Relaxed structures: Hf6ZnBi2

In Hf6ZnBi2, every Zn atom was replaced by Ni, Cd or Hg. Each began in the structure of Hf6ZnBi2, and the atoms and the lattice relaxed within its symmetry.

Hf6ZnBi2 (P-62m), relaxed in r2SCAN+rVV10:
{"group": "P-62m", "cell": {"a": 7.641, "c": 3.841}, "sites": [["Bi", "2d", "1/3", "2/3", 0.5], ["Hf", "3f", 0, 0.3926, 0], ["Hf", "3g", 0, 0.7624, 0.5], ["Zn", "1a", 0, 0, 0]]}

Hf6ZnBi2 (P-62m), relaxed in HSEsol:
{"group": "P-62m", "cell": {"a": 7.609, "c": 3.835}, "sites": [["Bi", "2d", "1/3", "2/3", 0.5], ["Hf", "3f", 0, 0.3943, 0], ["Hf", "3g", 0, 0.7623, 0.5], ["Zn", "1a", 0, 0, 0]]}

Hf6NiBi2 (P-62m), relaxed in r2SCAN:
{"group": "P-62m", "cell": {"a": 7.772, "c": 3.666}, "sites": [["Bi", "2d", "1/3", "2/3", 0.5], ["Hf", "3f", 0, 0.3902, 0], ["Hf", "3g", 0, 0.7653, 0.5], ["Ni", "1a", 0, 0, 0]]}

Hf6NiBi2 (P-62m), relaxed in PBEsol:
{"group": "P-62m", "cell": {"a": 7.733, "c": 3.622}, "sites": [["Bi", "2d", "1/3", "2/3", 0.5], ["Hf", "3f", 0, 0.3889, 0], ["Hf", "3g", 0, 0.764, 0.5], ["Ni", "1a", 0, 0, 0]]}

Hf6NiBi2 (P-62m), relaxed in r2SCAN+rVV10:
{"group": "P-62m", "cell": {"a": 7.745, "c": 3.65}, "sites": [["Bi", "2d", "1/3", "2/3", 0.5], ["Hf", "3f", 0, 0.3907, 0], ["Hf", "3g", 0, 0.7647, 0.5], ["Ni", "1a", 0, 0, 0]]}

Hf6NiBi2 (P-62m), relaxed in HSEsol:
{"group": "P-62m", "cell": {"a": 7.719, "c": 3.627}, "sites": [["Bi", "2d", "1/3", "2/3", 0.5], ["Hf", "3f", 0, 0.3924, 0], ["Hf", "3g", 0, 0.7649, 0.5], ["Ni", "1a", 0, 0, 0]]}

Hf6NiBi2 (P-62m), relaxed in HSE06:
{"group": "P-62m", "cell": {"a": 7.783, "c": 3.663}, "sites": [["Bi", "2d", "1/3", "2/3", 0.5], ["Hf", "3f", 0, 0.3922, 0], ["Hf", "3g", 0, 0.7653, 0.5], ["Ni", "1a", 0, 0, 0]]}

Hf6CdBi2 (P-62m), relaxed in PBEsol:
{"group": "P-62m", "cell": {"a": 7.718, "c": 3.859}, "sites": [["Bi", "2d", "1/3", "2/3", 0.5], ["Cd", "1a", 0, 0, 0], ["Hf", "3f", 0, 0.3983, 0], ["Hf", "3g", 0, 0.7494, 0.5]]}

Hf6CdBi2 (P-62m), relaxed in r2SCAN+rVV10:
{"group": "P-62m", "cell": {"a": 7.728, "c": 3.892}, "sites": [["Bi", "2d", "1/3", "2/3", 0.5], ["Cd", "1a", 0, 0, 0], ["Hf", "3f", 0, 0.3999, 0], ["Hf", "3g", 0, 0.7504, 0.5]]}

Hf6CdBi2 (P-62m), relaxed in HSEsol:
{"group": "P-62m", "cell": {"a": 7.693, "c": 3.883}, "sites": [["Bi", "2d", "1/3", "2/3", 0.5], ["Cd", "1a", 0, 0, 0], ["Hf", "3f", 0, 0.4005, 0], ["Hf", "3g", 0, 0.7511, 0.5]]}

Hf6CdBi2 (P-62m), relaxed in HSE06:
{"group": "P-62m", "cell": {"a": 7.752, "c": 3.93}, "sites": [["Bi", "2d", "1/3", "2/3", 0.5], ["Cd", "1a", 0, 0, 0], ["Hf", "3f", 0, 0.4005, 0], ["Hf", "3g", 0, 0.7516, 0.5]]}

Hf6HgBi2 (P-62m), relaxed in PBEsol:
{"group": "P-62m", "cell": {"a": 7.729, "c": 3.844}, "sites": [["Bi", "2d", "1/3", "2/3", 0.5], ["Hf", "3f", 0, 0.3996, 0], ["Hf", "3g", 0, 0.7474, 0.5], ["Hg", "1a", 0, 0, 0]]}

Hf6HgBi2 (P-62m), relaxed in r2SCAN+rVV10:
{"group": "P-62m", "cell": {"a": 7.74, "c": 3.875}, "sites": [["Bi", "2d", "1/3", "2/3", 0.5], ["Hf", "3f", 0, 0.4009, 0], ["Hf", "3g", 0, 0.7485, 0.5], ["Hg", "1a", 0, 0, 0]]}

Hf6HgBi2 (P-62m), relaxed in HSEsol:
{"group": "P-62m", "cell": {"a": 7.696, "c": 3.875}, "sites": [["Bi", "2d", "1/3", "2/3", 0.5], ["Hf", "3f", 0, 0.4011, 0], ["Hf", "3g", 0, 0.7493, 0.5], ["Hg", "1a", 0, 0, 0]]}

Hf6HgBi2 (P-62m), relaxed in HSE06:
{"group": "P-62m", "cell": {"a": 7.757, "c": 3.916}, "sites": [["Bi", "2d", "1/3", "2/3", 0.5], ["Hf", "3f", 0, 0.401, 0], ["Hf", "3g", 0, 0.7498, 0.5], ["Hg", "1a", 0, 0, 0]]}

Hf6HgBi2 (P-62m), held on the lattice of Hf6ZnBi2, relaxed in r2SCAN:
{"group": "P-62m", "cell": {"a": 7.665, "c": 3.865}, "sites": [["Bi", "2d", "1/3", "2/3", 0.5], ["Hf", "3f", 0, 0.4014, 0], ["Hf", "3g", 0, 0.7484, 0.5], ["Hg", "1a", 0, 0, 0]]}

Hf6HgBi2 (P-62m), held on the lattice of Hf6ZnBi2, relaxed in PBEsol:
{"group": "P-62m", "cell": {"a": 7.63, "c": 3.81}, "sites": [["Bi", "2d", "1/3", "2/3", 0.5], ["Hf", "3f", 0, 0.4003, 0], ["Hf", "3g", 0, 0.7467, 0.5], ["Hg", "1a", 0, 0, 0]]}

Hf6HgBi2 (P-62m), held on the lattice of Hf6ZnBi2, relaxed in r2SCAN+rVV10:
{"group": "P-62m", "cell": {"a": 7.641, "c": 3.841}, "sites": [["Bi", "2d", "1/3", "2/3", 0.5], ["Hf", "3f", 0, 0.4015, 0], ["Hf", "3g", 0, 0.7478, 0.5], ["Hg", "1a", 0, 0, 0]]}

Hf6HgBi2 (P-62m), held on the lattice of Hf6ZnBi2, relaxed in HSEsol:
{"group": "P-62m", "cell": {"a": 7.609, "c": 3.835}, "sites": [["Bi", "2d", "1/3", "2/3", 0.5], ["Hf", "3f", 0, 0.4016, 0], ["Hf", "3g", 0, 0.7484, 0.5], ["Hg", "1a", 0, 0, 0]]}

Hf6HgBi2 (P-62m), held on the lattice of Hf6ZnBi2, relaxed in HSE06:
{"group": "P-62m", "cell": {"a": 7.667, "c": 3.883}, "sites": [["Bi", "2d", "1/3", "2/3", 0.5], ["Hf", "3f", 0, 0.4016, 0], ["Hf", "3g", 0, 0.7492, 0.5], ["Hg", "1a", 0, 0, 0]]}
